Relaxed structures: Pm-3m Pd3Sn(100) on P-42m AgIn5Se8(001)

4 cells of Pd3Sn(100) on 2 of AgIn5Se8(001), with [011] along [010]; the film is strained by +2.9% and +2.9% in the plane and −3.3% along its normal. The learned potential PET-MAD placed the film on the substrate, for up to three pairs of terminations. DFT then relaxed up to 6 Å on each side of the interface, with the rest of the substrate held and the rest of the film rigid, and the same atoms of each slab alone.

The interface (4 Ag, 20 In, 36 Pd, 32 Se and 12 Sn atoms), relaxed in r2SCAN+rVV10:
104
Lattice="0 5.8092 0 -11.6184 0 0 0 0 46.08" pbc="T T F"
Ag -0.003 0.003 6.763
Se -7.252 1.457 6.9
Se -4.375 4.37 6.895
Se -1.731 1.735 6.96
Se -9.887 4.085 6.959
In -5.807 2.91 8.402
In -8.605 0.021 8.458
In -11.617 2.909 8.504
In -3.013 5.795 8.455
Se -10.284 1.287 10.133
Se -1.339 4.527 10.133
Se -4.516 1.35 10.155
Se -7.105 4.465 10.157
In -8.714 2.905 11.466
In -2.905 2.905 11.466
Se -7.115 1.306 12.774
Se -1.306 1.306 12.774
Se -10.313 4.504 12.774
Se -4.504 4.504 12.774
In -8.714 0 14.455
In -2.905 0 14.455
In -5.809 2.905 14.455
In 0 2.905 14.455
Se -10.017 1.601 15.97
Se -4.208 1.601 15.97
Se -7.41 4.208 15.97
Se -1.601 4.208 15.97
Ag -5.809 0 17.333
Ag 0 0 17.333
Se -7.41 1.601 18.697
Se -1.601 1.601 18.697
Se -10.017 4.208 18.697
Se -4.208 4.208 18.697
In -8.714 0 20.212
In -2.905 0 20.212
In -5.809 2.905 20.212
In 0 2.905 20.212
Se -10.313 1.306 21.893
Se -4.504 1.306 21.893
Se -7.115 4.504 21.893
Se -1.306 4.504 21.893
In -8.714 2.905 23.2
In -2.905 2.905 23.2
Se -4.438 4.585 24.398
Se -1.213 1.358 24.506
Se -7.161 1.451 24.63
Se -10.221 4.386 24.796
In -2.797 5.792 26.063
In -6.055 3.295 26.17
In -11.559 2.772 26.433
In -8.46 5.614 26.537
Se -4.324 1.611 27.402
Se -2.014 3.9 27.716
Ag -5.977 5.523 27.775
Se -10.836 0.624 27.898
Se -7.903 2.957 28.477
Pd -0.672 4.679 29.637
Pd -3.692 4.514 29.695
Pd -9.477 1.562 29.782
Pd -3.637 1.569 29.819
Pd -0.725 1.734 29.751
Pd -9.425 4.518 29.777
Pd -6.535 1.435 29.916
Pd -6.552 4.334 30.064
Sn -2.19 0.123 31.553
Sn -10.95 3.087 31.594
Pd -10.938 0.111 31.679
Sn -8.043 0.093 31.688
Pd -5.038 0.058 31.743
Sn -4.991 2.967 31.665
Pd -2.163 3.112 31.653
Pd -8.146 2.911 31.779
Pd -9.514 1.526 33.641
Pd -6.53 1.551 33.587
Pd -3.61 1.556 33.591
Pd -0.761 1.579 33.558
Pd -6.576 4.442 33.566
Pd -9.491 4.465 33.611
Pd -3.639 4.453 33.63
Pd -0.755 4.487 33.608
Pd -10.921 0.098 35.515
Sn -8.013 0.096 35.475
Pd -5.112 0.098 35.515
Sn -2.204 0.096 35.475
Sn -10.917 3 35.475
Pd -8.016 3.002 35.515
Sn -5.108 3 35.475
Pd -2.207 3.002 35.515
Pd -9.463 1.551 37.431
Pd -6.558 1.554 37.433
Pd -3.654 1.551 37.431
Pd -0.749 1.554 37.433
Pd -9.463 4.459 37.433
Pd -6.559 4.455 37.431
Pd -3.653 4.459 37.433
Pd -0.75 4.455 37.431
Pd -10.915 0.1 39.306
Sn -8.01 0.099 39.288
Pd -5.106 0.1 39.306
Sn -2.201 0.099 39.288
Sn -10.915 3.004 39.288
Pd -8.011 3.005 39.306
Sn -5.105 3.004 39.288
Pd -2.201 3.005 39.306

The strained slab of Pm-3m Pd3Sn(100) alone (36 Pd and 12 Sn atoms), relaxed in r2SCAN+rVV10:
48
Lattice="0 5.8092 0 -11.6184 0 0 0 0 23.04" pbc="T T F"
Pd -9.46 1.562 6.801
Pd -6.556 1.563 6.805
Pd -3.65 1.562 6.801
Pd -0.748 1.563 6.806
Pd -9.461 4.466 6.8
Pd -6.556 4.467 6.804
Pd -3.652 4.468 6.799
Pd -0.746 4.466 6.804
Sn -8.009 0.109 8.541
Sn -2.201 0.109 8.541
Sn -10.911 3.014 8.542
Sn -5.102 3.015 8.541
Pd -10.911 0.11 8.664
Pd -5.102 0.111 8.664
Pd -8.011 3.016 8.664
Pd -2.204 3.017 8.664
Pd -9.459 1.56 10.55
Pd -6.555 1.566 10.547
Pd -3.65 1.561 10.55
Pd -0.747 1.564 10.546
Pd -6.558 4.469 10.548
Pd -0.748 4.468 10.548
Pd -9.464 4.466 10.55
Pd -3.655 4.467 10.551
Pd -10.916 0.111 12.448
Sn -8.008 0.109 12.407
Pd -5.106 0.111 12.448
Sn -2.198 0.109 12.407
Sn -10.912 3.014 12.407
Pd -8.011 3.016 12.448
Sn -5.103 3.014 12.407
Pd -2.202 3.016 12.448
Pd -9.458 1.564 14.364
Pd -6.553 1.567 14.365
Pd -3.649 1.564 14.364
Pd -0.744 1.567 14.365
Pd -9.457 4.472 14.365
Pd -6.554 4.469 14.364
Pd -3.648 4.472 14.365
Pd -0.744 4.469 14.364
Pd -10.91 0.114 16.239
Sn -8.005 0.112 16.22
Pd -5.101 0.114 16.239
Sn -2.196 0.112 16.22
Sn -10.909 3.017 16.22
Pd -8.005 3.018 16.239
Sn -5.1 3.017 16.22
Pd -2.196 3.018 16.239

The interface (4 Ag, 20 In, 36 Pd, 32 Se and 12 Sn atoms), relaxed in r2SCAN+rVV10:
104
Lattice="0 5.8092 0 -11.6184 0 0 0 0 48" pbc="T T F"
Ag -0.003 0.003 7.446
Se -7.252 1.457 7.583
Se -1.731 1.735 7.642
Se -9.887 4.085 7.641
Se -4.375 4.37 7.578
In -8.605 0.021 9.14
In -5.807 2.91 9.084
In -3.013 5.795 9.137
In -11.617 2.909 9.187
Se -10.284 1.287 10.816
Se -4.516 1.35 10.837
Se -7.105 4.465 10.839
Se -1.339 4.527 10.816
In -8.714 2.905 12.149
In -2.905 2.905 12.149
Se -7.115 1.306 13.456
Se -1.306 1.306 13.456
Se -10.313 4.504 13.456
Se -4.504 4.504 13.456
In -8.714 0 15.137
In -2.905 0 15.137
In -5.809 2.905 15.137
In 0 2.905 15.137
Se -10.017 1.601 16.652
Se -4.208 1.601 16.652
Se -7.41 4.208 16.652
Se -1.601 4.208 16.652
Ag -5.809 0 18.016
Ag 0 0 18.016
Se -7.41 1.601 19.379
Se -1.601 1.601 19.379
Se -10.017 4.208 19.379
Se -4.208 4.208 19.379
In -8.714 0 20.894
In -2.905 0 20.894
In -5.809 2.905 20.894
In 0 2.905 20.894
Se -10.313 1.306 22.575
Se -4.504 1.306 22.575
Se -7.115 4.504 22.575
Se -1.306 4.504 22.575
In -8.714 2.905 23.882
In -2.905 2.905 23.882
Se -7.126 1.301 25.238
Se -1.281 1.371 25.233
Se -4.471 4.535 25.226
Se -10.271 4.487 25.258
In -5.796 2.935 26.862
In -2.804 5.803 26.893
In -8.721 0.068 26.959
In -11.566 2.946 26.972
Se -4.134 1.662 28.393
Se -7.623 3.979 28.398
Se -10.465 1.173 28.475
Se -1.614 4.188 28.47
Ag -5.876 5.755 29.211
Pd -10.203 1.467 30.992
Pd -4.307 1.455 31.001
Pd -7.389 4.292 30.996
Pd -1.445 4.344 31.008
Sn -1.468 1.424 31.175
Sn -7.368 1.47 31.165
Sn -10.217 4.331 31.169
Sn -4.322 4.288 31.179
Pd -5.844 2.877 32.941
Pd -5.847 5.784 32.917
Pd -8.762 2.89 33.01
Pd -2.916 2.871 33.001
Pd -0.03 2.882 32.994
Pd -8.752 5.793 32.974
Pd -2.932 5.777 32.982
Pd -0.023 5.792 32.987
Pd -4.408 1.421 34.841
Pd -7.273 4.343 34.844
Pd -10.196 1.425 34.865
Pd -1.481 4.338 34.861
Sn -7.282 1.424 34.963
Sn -1.485 1.425 34.978
Sn -10.194 4.338 34.978
Sn -4.402 4.335 34.961
Pd -8.744 2.883 36.805
Pd -5.841 2.88 36.806
Pd -2.934 2.883 36.805
Pd -0.031 2.88 36.806
Pd -8.745 5.785 36.806
Pd -5.839 5.787 36.805
Pd -2.936 5.785 36.806
Pd -0.03 5.787 36.805
Pd -10.194 1.432 38.684
Pd -4.385 1.432 38.684
Pd -7.289 4.337 38.684
Pd -1.48 4.337 38.684
Sn -7.292 1.427 38.774
Sn -1.483 1.427 38.774
Sn -10.196 4.332 38.774
Sn -4.387 4.332 38.774
Pd -8.738 2.883 40.526
Pd -5.839 2.881 40.526
Pd -2.929 2.883 40.526
Pd -0.03 2.881 40.526
Pd -8.744 5.786 40.526
Pd -5.833 5.788 40.526
Pd -2.934 5.786 40.526
Pd -0.024 5.788 40.526

The strained slab of Pm-3m Pd3Sn(100) alone (36 Pd and 12 Sn atoms), relaxed in r2SCAN+rVV10:
48
Lattice="0 5.8092 0 -11.6184 0 0 0 0 23.04" pbc="T T F"
Pd -10.198 1.428 6.79
Pd -4.388 1.428 6.79
Pd -7.293 4.333 6.79
Pd -1.484 4.333 6.79
Sn -7.294 1.427 6.882
Sn -1.484 1.427 6.882
Sn -10.198 4.332 6.882
Sn -4.389 4.332 6.882
Pd -8.745 2.88 8.691
Pd -5.841 2.88 8.691
Pd -2.936 2.88 8.691
Pd -0.032 2.88 8.691
Pd -8.746 5.784 8.691
Pd -5.841 5.785 8.691
Pd -2.937 5.784 8.691
Pd -0.032 5.785 8.691
Pd -10.198 1.428 10.554
Pd -4.388 1.428 10.554
Pd -7.293 4.333 10.554
Pd -1.484 4.333 10.554
Sn -7.294 1.427 10.698
Sn -1.485 1.427 10.698
Sn -10.199 4.332 10.698
Sn -4.39 4.332 10.698
Pd -8.746 2.881 12.514
Pd -5.842 2.878 12.515
Pd -2.936 2.881 12.514
Pd -0.033 2.878 12.515
Pd -8.747 5.783 12.515
Pd -5.841 5.786 12.514
Pd -2.938 5.783 12.515
Pd -0.032 5.786 12.514
Pd -10.195 1.43 14.392
Pd -4.386 1.43 14.392
Pd -7.291 4.335 14.392
Pd -1.482 4.335 14.392
Sn -7.294 1.425 14.483
Sn -1.484 1.425 14.483
Sn -10.198 4.33 14.483
Sn -4.389 4.33 14.483
Pd -8.74 2.882 16.234
Pd -5.841 2.879 16.235
Pd -2.931 2.882 16.234
Pd -0.032 2.879 16.235
Pd -8.745 5.784 16.235
Pd -5.835 5.786 16.234
Pd -2.936 5.784 16.235
Pd -0.026 5.786 16.234
